Relaxed point defects in NaAlS2O8 (C2/m)

Each is one defect in a periodic cell, named by the atoms that it adds and removes. Nearby atoms may have rearranged, and its site needn't be the most stable one. Unless it was free, the lattice is the bulk crystal's, which may come from another functional.

O in place of one Al atom (Al7Na8O65S16, charge -3), loosely relaxed in r2SCAN:
96
Lattice="-7.5259 0 -7.0736 -8.2001 0 6.9804 -0.3371 10.0835 7.027" pbc="T T T"
O -9.006 0.904 -4.821
Al -7.711 4.976 -3.49
O -9.911 2.55 -2.882
O -3.994 1.162 -2.403
O -7.979 6.435 -2.252
O -12.004 1.189 -2.049
O -8.118 3.898 -2.032
O -8.046 1.518 -1.777
S -8.927 2.644 -1.768
O -5.423 4.679 -0.721
O -9.604 2.836 -0.501
Na -7.609 0.018 -0.142
Na -4.01 2.043 -0.103
Na -11.837 2.669 -0.042
Na -7.779 5.068 0.01
Na -0.353 0.016 0.136
O -6.232 7.012 0.481
O -10.105 5.315 0.723
O -6.172 2.47 0.801
O -15.025 1.627 1.084
O -7.638 8.584 1.633
S -14.548 2.832 1.67
S -6.848 7.401 1.742
O -11.53 1.209 1.89
O -3.634 6.239 1.914
S -2.952 0.013 2.037
O -11.47 3.809 1.979
S -2.901 4.94 1.995
S -10.734 5.099 1.985
S -6.826 2.473 2.075
O -7.663 1.243 2.18
O -7.72 3.653 2.201
O -7.741 6.261 2.163
O -3.876 1.172 2.341
O -11.705 6.186 2.273
O -3.881 3.88 2.36
O -13.631 2.543 2.803
O -5.814 7.529 2.803
O -9.801 0.001 2.987
O -9.804 5.039 3.122
O -1.95 5.049 3.108
O -9.776 9.838 3.126
O -5.912 2.49 3.224
Al -11.897 2.482 3.295
Al -4.058 7.573 3.275
Al -8.031 5.055 3.537
Al -11.941 7.559 3.57
Al -4.106 2.509 3.664
O -10.096 2.488 3.766
O -2.247 7.594 3.752
O -6.29 10.074 3.799
O -14.118 4.971 3.904
O -6.251 5.045 3.924
O -10.195 7.523 4.083
O -4.196 6.13 4.452
O -12.135 3.841 4.602
O -4.386 8.822 4.635
O -8.325 1.293 4.824
S -5.274 10.054 4.78
S -9.226 2.473 4.948
O -8.364 3.684 4.893
S -5.203 5.173 4.945
O -12.354 6.212 4.922
O -8.347 6.244 4.92
S -1.398 7.574 4.95
O -4.542 3.837 5.032
S -13.091 4.918 4.953
O -12.289 8.855 4.951
S -13.179 10.043 5.102
S -9.241 7.425 5.226
O -8.425 8.595 5.306
O -9.931 2.395 6.189
O -5.686 5.611 6.214
O -2.119 7.502 6.181
O -5.688 10.076 6.181
O -13.81 10.01 6.384
O -9.944 7.123 6.459
Na -12.196 7.458 6.936
Na -8.13 5.125 7.022
Na -4.367 7.967 6.985
O -3.107 9.926 7.616
O -10.3 10.06 7.583
O -10.49 4.642 7.719
O -6.372 3.677 7.752
O -6.553 7.649 7.814
S -11.004 10.08 8.827
O -11.892 8.882 8.923
S -7.172 7.534 9.099
O -7.986 6.288 9.162
O -8.165 3.612 9.331
O -8.087 8.692 9.292
O -4.188 8.867 9.361
O -6.236 7.516 10.228
Al -8.368 10.053 10.555
O -6.586 10.03 11.039
O -8.779 8.824 11.922

O in place of one Al atom (Al7Na8O65S16, charge -2, atomic moments summing to 0.9 μB), loosely relaxed in r2SCAN:
96
Lattice="-7.5259 0 -7.0736 -8.2001 0 6.9804 -0.3371 10.0835 7.027" pbc="T T T"
O -8.644 1.058 -4.286
Al -7.713 4.976 -3.508
O -9.919 2.547 -2.866
O -3.96 1.157 -2.375
O -7.963 6.445 -2.286
O -11.969 1.161 -2.114
O -8.144 3.919 -2.036
O -8.086 1.555 -1.653
S -8.954 2.684 -1.717
O -5.462 4.681 -0.701
O -9.677 2.943 -0.496
Na -4 2.367 -0.18
Na -11.871 2.618 -0.024
Na -7.829 5.114 -0.005
O -6.219 7.114 0.48
O -10.187 5.345 0.693
O -6.144 2.493 0.784
O -15.116 1.502 1.219
S -14.588 2.746 1.687
O -7.688 8.585 1.699
S -6.853 7.425 1.751
O -11.545 1.208 1.895
O -3.666 6.238 1.948
S -6.814 2.469 2.047
O -11.519 3.824 1.99
S -2.928 4.945 1.996
S -10.772 5.106 1.971
O -7.635 1.224 2.125
O -7.704 6.231 2.112
O -7.722 3.631 2.193
O -3.799 1.211 2.272
O -11.737 6.2 2.281
O -3.895 3.878 2.383
O -13.641 2.525 2.808
O -5.834 7.535 2.828
O -9.795 0.001 2.954
O -9.722 10.024 3.019
O -9.811 5.049 3.078
O -1.947 5.049 3.08
O -5.903 2.465 3.204
Al -11.906 2.462 3.303
Al -4.078 7.587 3.301
Al -8.035 5.05 3.498
Al -11.975 7.474 3.632
Al -4.129 2.562 3.7
O -10.104 2.5 3.753
O -2.263 7.587 3.761
O -14.124 4.958 3.91
O -6.252 5.039 3.91
O -6.306 10.081 3.944
O -10.219 7.538 4.052
O -4.238 6.155 4.529
O -12.168 3.806 4.644
O -4.366 8.819 4.676
O -8.307 1.309 4.772
O -8.342 6.277 4.847
S -9.215 2.482 4.922
O -8.366 3.703 4.861
O -12.361 6.181 4.946
S -1.383 7.579 4.934
O -12.311 8.835 4.938
S -5.235 10.059 4.86
O -4.562 3.836 5.047
S -13.119 4.895 4.975
S -5.244 5.163 4.963
S -13.18 10.043 5.059
S -9.251 7.43 5.194
O -8.472 8.62 5.288
O -9.893 2.4 6.178
O -5.766 5.554 6.233
O -2.066 7.516 6.191
O -13.816 10.06 6.339
O -5.565 10.082 6.282
O -9.949 7.071 6.414
Na -4.378 7.61 6.822
Na -7.899 10.065 6.893
Na -8.186 5.07 6.979
Na -12.174 7.466 6.955
Na -0.458 9.993 7.024
O -10.349 10.049 7.553
O -6.432 3.485 7.682
O -10.559 4.639 7.701
O -2.88 10.039 7.691
O -6.508 7.656 7.809
S -11.024 10.076 8.813
O -11.916 8.883 8.94
S -3.402 10.062 9.014
O -7.951 6.265 9.13
S -7.157 7.523 9.078
O -8.167 3.595 9.322
O -8.089 8.668 9.263
O -4.155 8.864 9.355
O -6.234 7.523 10.223
Al -8.37 10.056 10.504
O -6.578 10.026 10.991
O -8.766 8.831 11.88

O in place of one Al atom (Al7Na8O65S16, charge -4, atomic moments summing to 0.9 μB), loosely relaxed in r2SCAN:
96
Lattice="-7.5259 0 -7.0736 -8.2001 0 6.9804 -0.3371 10.0835 7.027" pbc="T T T"
Al -7.707 4.967 -3.483
O -5.899 0.01 -3.282
O -9.92 2.55 -2.879
O -3.958 1.161 -2.38
O -7.962 6.444 -2.26
O -12.025 1.197 -2.026
O -8.151 3.913 -2.019
O -8.036 1.535 -1.776
S -8.942 2.639 -1.767
O -5.379 -0.001 -0.885
O -5.41 4.689 -0.717
O -9.627 2.821 -0.502
Na -7.608 0.017 -0.158
Na -11.866 2.648 -0.053
Na -3.935 1.918 0.01
Na -7.753 5.058 0.009
Na -0.5 0.101 0.244
O -6.205 7.027 0.474
O -10.091 5.306 0.72
O -6.175 2.484 0.803
O -14.944 1.553 1.181
O -7.634 8.587 1.632
S -14.531 2.801 1.714
S -6.835 7.411 1.728
O -1.801 1.301 1.828
O -11.527 1.201 1.907
O -3.625 6.239 1.922
S -2.879 0.139 2.045
O -11.44 3.784 1.973
S -2.902 4.929 1.995
S -10.723 5.088 1.981
S -6.832 2.472 2.074
O -7.713 6.253 2.139
O -7.654 1.227 2.173
O -7.746 3.642 2.188
O -4.063 1.125 2.349
O -15.676 3.581 2.291
O -11.704 6.153 2.277
O -3.888 3.884 2.364
O -5.806 7.527 2.797
O -13.598 2.585 2.85
O -9.784 5.032 3.112
O -1.943 5.039 3.101
O -5.948 2.515 3.242
O -9.908 9.898 3.193
Al -11.873 2.491 3.322
Al -4.054 7.566 3.289
Al -8.014 5.053 3.519
Al -11.896 7.636 3.506
Al -4.111 2.443 3.617
O -10.072 2.492 3.76
O -2.247 7.585 3.761
O -14.117 4.968 3.919
O -6.235 5.047 3.895
O -10.186 7.453 4.108
O -4.199 6.127 4.469
O -12.11 3.868 4.605
O -4.376 8.822 4.644
O -8.309 1.297 4.82
S -5.256 10.061 4.76
S -9.201 2.482 4.942
O -8.333 3.687 4.876
S -5.204 5.153 4.937
O -12.36 6.235 4.915
O -8.305 6.241 4.905
O -4.545 3.822 5.014
S -13.076 4.938 4.958
S -1.398 7.567 4.961
O -12.273 8.857 4.954
S -13.171 10.032 5.118
S -9.218 7.408 5.225
O -8.422 8.591 5.296
O -9.902 2.422 6.182
O -5.711 5.573 6.202
O -2.115 7.467 6.191
O -13.789 9.984 6.407
O -9.888 7.084 6.475
Na -12.16 7.455 6.916
Na -8.127 5.118 7.024
Na -4.356 8.006 7.078
O -3.184 9.901 7.581
O -10.298 10.057 7.59
O -10.492 4.64 7.717
O -6.386 3.642 7.77
O -6.584 7.634 7.801
S -11 10.076 8.836
O -11.882 8.875 8.932
S -7.172 7.519 9.101
O -7.986 6.268 9.165
O -8.093 8.672 9.309
O -4.176 8.848 9.31
O -10.129 10.081 10.02
O -6.228 7.496 10.215
Al -8.357 10.041 10.565
O -6.594 10.011 11.068
O -8.798 8.828 11.938

S in place of one Al atom (Al7Na8O64S17, charge +3), loosely relaxed in r2SCAN:
96
Lattice="-7.5259 0 -7.0736 -8.2001 0 6.9804 -0.3371 10.0835 7.027" pbc="T T T"
O -7.553 1.2 -4.776
S -7.693 0.001 -3.564
O -6.047 0.012 -3.314
O -9.784 2.48 -3.196
O -11.871 1.198 -2.32
O -7.879 1.151 -2.307
O -4.25 1.194 -2.176
O -7.926 3.626 -2.245
O -8.032 6.341 -2.194
S -8.828 2.481 -2.115
S -5.068 0.001 -1.982
O -5.823 0.005 -0.791
O -9.318 2.303 -0.793
O -5.519 5.108 -0.728
Na -15.542 0.001 -0.228
Na -11.797 2.359 -0.071
Na -3.932 2.824 -0.026
Na -7.858 5.058 -0.048
O -6.286 2.505 0.602
O -10.203 4.972 0.629
O -14.266 2.276 0.659
O -6.407 7.761 0.692
S -6.857 2.51 1.916
S -10.79 5.011 1.936
S -10.854 -0.001 1.987
S -14.759 2.488 1.974
S -2.927 5.069 1.984
S -6.901 7.6 2.015
O -3.604 1.198 2.12
O -7.743 1.329 2.11
O -7.693 3.743 2.091
O -11.689 3.833 2.121
O -3.763 3.839 2.13
O -11.623 6.244 2.077
O -11.718 1.203 2.173
O -3.82 6.251 2.167
O -7.806 6.458 2.152
O -7.839 8.933 2.194
O -5.856 2.489 2.994
O -9.817 5.02 3.042
O -13.808 2.487 3.058
O -1.949 5.054 3.085
O -5.946 7.6 3.096
O -9.675 10.068 3.206
Al -11.967 7.532 3.414
Al -8.033 0 3.465
Al -11.958 2.548 3.465
Al -4.106 2.547 3.465
Al -8.034 4.965 3.466
Al -4.099 7.534 3.512
O -14.112 5.06 3.84
O -10.118 7.594 3.822
O -10.207 2.49 3.934
O -6.251 5.028 3.888
O -2.347 7.591 3.982
O -12.208 8.879 4.704
O -8.166 8.874 4.669
O -8.325 1.322 4.821
O -8.365 3.734 4.835
O -12.303 3.837 4.801
O -4.383 3.83 4.81
O -12.238 6.248 4.758
O -4.438 6.242 4.847
O -8.288 6.428 4.808
S -13.136 5.069 4.943
S -9.166 7.596 4.905
O -4.6 8.882 4.855
S -13.074 10.08 4.895
S -9.207 2.507 5.013
S -5.276 5.013 4.992
S -1.345 7.571 5.059
O -9.657 7.814 6.221
O -13.594 10.077 6.233
O -9.777 2.505 6.327
O -5.86 4.978 6.301
O -1.913 7.573 6.374
Na -8.202 5.045 6.976
Na -4.27 7.26 6.999
Na -12.136 7.723 6.952
Na -8.385 10.073 7.11
O -6.626 7.582 7.627
O -10.544 5.104 7.655
O -10.669 10.081 7.677
O -2.381 10.081 7.761
S -7.194 7.576 8.942
S -3.136 10.08 8.952
O -8.116 3.65 9.148
O -8.035 6.347 9.117
O -8.078 8.759 9.138
O -3.949 8.885 9.145
O -12.059 8.883 9.204
O -6.192 7.591 10.018
O -10.174 10.082 10.068
Al -8.367 5.118 10.488
O -6.567 10.082 10.917
O -8.662 8.754 11.846

One interstitial Na atom (Al16Na17O128S32, charge +1), relaxed in r2SCAN:
193
Lattice="0.6742 0 -14.054 -7.5259 -10.0835 -7.0736 -7.5259 10.0835 -7.0736" pbc="T T T"
O -12.425 -2.515 -25.007
O -12.423 2.522 -25.004
Al -10.628 -2.545 -24.569
Al -10.626 2.549 -24.568
O -12.761 0.004 -24.256
O -10.951 -1.202 -23.251
O -10.946 1.205 -23.253
O -10.961 -3.845 -23.229
O -10.96 3.848 -23.226
S -11.816 0.003 -23.11
O -8.393 -7.736 -21.888
O -8.395 7.731 -21.886
O -12.461 0.007 -21.836
O -8.414 2.62 -21.751
O -8.411 -2.632 -21.749
Na -6.877 -4.962 -21.135
Na -10.759 -2.546 -21.13
Na -6.842 0.002 -21.1
Na -10.76 2.553 -21.127
Na -6.867 4.96 -21.137
O -9.216 -5.202 -20.457
O -9.182 -0.004 -20.511
O -9.214 5.179 -20.462
S -5.839 -2.535 -19.156
S -9.76 0.002 -19.199
S -5.839 2.538 -19.156
S -5.826 -7.558 -19.071
S -9.785 -5.087 -19.145
S -9.784 5.089 -19.149
S -5.828 7.566 -19.072
O -6.666 -6.345 -18.994
O -10.583 -3.832 -19.043
O -6.723 -3.722 -18.96
O -6.681 -1.315 -19.011
O -10.626 -1.2 -19.028
O -10.62 1.209 -19.035
O -6.681 1.317 -19.014
O -6.723 3.725 -18.959
O -10.598 3.845 -19.032
O -6.666 6.351 -18.997
O -6.7 -8.77 -18.928
O -6.703 8.776 -18.928
O -8.791 -5.07 -18.064
O -12.711 -2.541 -18.135
O -4.858 -2.53 -18.063
O -8.779 0.002 -18.106
O -12.712 2.534 -18.134
O -4.858 2.531 -18.064
O -8.792 5.073 -18.066
Al -14.823 -0.001 -17.805
Al -10.922 -2.522 -17.69
Al -6.991 0.002 -17.66
Al -10.924 2.522 -17.688
Al -7.011 -5.02 -17.613
Al -7.013 5.024 -17.613
O -13.039 -0.004 -17.361
O -5.223 -5.024 -17.172
O -9.139 -2.509 -17.242
O -5.202 0.001 -17.23
O -9.141 2.513 -17.24
O -5.224 5.026 -17.173
O -11.2 -3.856 -16.358
O -7.3 -6.363 -16.294
O -3.351 -3.834 -16.284
O -7.332 -3.723 -16.266
O -7.293 -1.312 -16.314
O -11.256 -1.213 -16.333
O -3.375 -1.203 -16.275
O -11.247 1.2 -16.343
O -3.373 1.204 -16.277
O -7.29 1.319 -16.319
O -7.335 3.729 -16.264
O -11.212 3.843 -16.343
O -3.353 3.836 -16.282
O -7.302 6.367 -16.293
O -7.356 -8.768 -16.233
S -12.113 -0.002 -16.226
O -7.352 8.772 -16.235
S -8.189 -7.536 -16.075
S -4.26 -4.992 -16.062
S -8.174 -2.499 -16.135
S -4.241 0.002 -16.12
S -8.174 2.502 -16.135
S -4.261 4.996 -16.062
S -8.187 7.543 -16.076
O -12.784 0.006 -14.953
O -8.738 -7.49 -14.752
O -4.857 -4.896 -14.765
O -8.771 -2.464 -14.832
O -4.839 0.004 -14.818
O -8.766 2.463 -14.83
O -4.859 4.903 -14.765
O -8.737 7.501 -14.753
Na 0.167 -0.005 -14.353
Na -7.189 -5.037 -14.095
Na -11.017 -2.819 -14.146
Na -3.269 -2.511 -14.064
Na -7.133 -0.004 -14.071
Na -3.261 2.524 -14.061
Na -11.012 2.816 -14.136
Na -7.187 5.033 -14.095
O -5.574 -7.434 -13.463
O -5.571 7.435 -13.463
O -9.569 -4.916 -13.417
O -1.833 -0.004 -13.358
O -9.569 4.915 -13.418
O -5.605 -2.414 -13.33
O -9.463 -0.002 -13.302
O -5.597 2.424 -13.326
Na -12.869 0.004 -12.764
S -6.161 -7.527 -12.16
S -6.159 7.522 -12.161
O -6.985 -8.768 -12.064
S -10.13 -5.014 -12.099
S -10.13 5.017 -12.1
O -6.986 8.762 -12.061
S -6.206 -2.497 -12.032
S -10.081 0.001 -12.016
S -2.342 0.004 -12.016
S -6.204 2.493 -12.03
O -7.069 -6.366 -11.929
O -11.027 -3.842 -11.868
O -7.036 -3.733 -11.937
O -10.993 -1.19 -11.882
O -10.989 1.196 -11.887
O -7.043 3.723 -11.929
O -11.029 3.847 -11.865
O -7.064 6.358 -11.934
O -3.161 -3.833 -11.843
O -7.103 -1.325 -11.82
O -3.187 -1.198 -11.813
O -3.177 1.215 -11.824
O -7.094 1.313 -11.831
O -3.175 3.849 -11.822
O -9.141 -5.029 -11.017
O -1.302 0.005 -10.978
O -9.142 5.032 -11.018
O -5.25 -2.523 -10.916
O -9.167 0.002 -10.88
O -5.253 2.517 -10.91
Al -7.351 -5.044 -10.59
Al -7.351 5.041 -10.589
Al -3.464 -2.527 -10.488
Al -7.361 -0.002 -10.482
Al 0.458 0.004 -10.482
Al -3.466 2.528 -10.484
O -5.569 -5.065 -10.142
O -9.521 -2.527 -10.089
O -1.666 -2.526 -10.073
O -5.584 -0.004 -10.052
O -9.519 2.531 -10.092
O -1.668 2.534 -10.07
O -5.569 5.061 -10.141
O -7.589 -8.758 -9.392
O -7.593 8.761 -9.387
O -7.691 -6.35 -9.227
O -7.633 -3.721 -9.247
O -7.638 3.727 -9.238
O -7.689 6.354 -9.232
S -8.495 -7.6 -9.146
O -3.775 -3.839 -9.145
O -7.695 -1.315 -9.133
O -3.741 -1.211 -9.131
O -3.735 1.2 -9.139
O -7.689 1.321 -9.141
O -3.787 3.828 -9.13
S -8.497 7.6 -9.144
S -4.595 -5.08 -9.046
S -8.52 -2.549 -9.01
S -4.597 -0.002 -8.961
S -8.52 2.549 -9.012
S -4.594 5.079 -9.046
O -5.175 -5.177 -7.737
O -5.175 0.004 -7.65
O -5.174 5.198 -7.739
Na -3.576 -2.501 -7.03
Na 0.278 0 -7.048
Na -3.578 2.498 -7.031
O -5.936 -2.582 -6.412
O -2.057 0.002 -6.448
O -5.937 2.589 -6.413
O -5.823 -7.658 -6.282
O -5.827 7.668 -6.285
S -2.593 0.001 -5.117
O -3.424 -3.831 -4.918
O -3.449 -1.202 -4.92
O -3.448 1.205 -4.92
O -3.427 3.836 -4.915
O -1.569 0 -4.065
Al -3.749 -2.511 -3.567
Al -3.749 2.514 -3.567
O -1.955 -2.51 -3.157
O -1.955 2.512 -3.158
